Relaxed surfaces of KBaGa (P-3m1)

Miller indices refer to the conventional cell with roughly a = 4.4 Å, c = 16.8 Å. A slab's termination, or an adsorbate's site, needn't be the most stable one. Unless it was free, the lattice is the bulk crystal's, which may come from another functional.

A (0001) slab (2 Ba, 2 Ga and 2 K atoms), relaxed in PBEsol with the first 2 atoms held:
6
Lattice="4.4275 0 0 -2.2137 3.8343 0 0 0 28.4289" pbc="T T F"
Ba 0 0 12.544
K 2.214 1.278 16.58
Ba 0 0 7.935
Ga 0 2.556 10.051
Ga 2.214 1.278 10.414
K 0 2.556 20.423

A (0001) slab (2 Ba, 2 Ga and 2 K atoms), relaxed in PBEsol:
6
Lattice="4.4275 0 0 -2.2137 3.8343 0 0 0 28.5166" pbc="T T F"
K 0 2.556 8.034
Ba 0 0 11.938
Ga 0 2.556 14.157
Ga 2.214 1.278 14.359
Ba 0 0 16.578
K 2.214 1.278 20.483
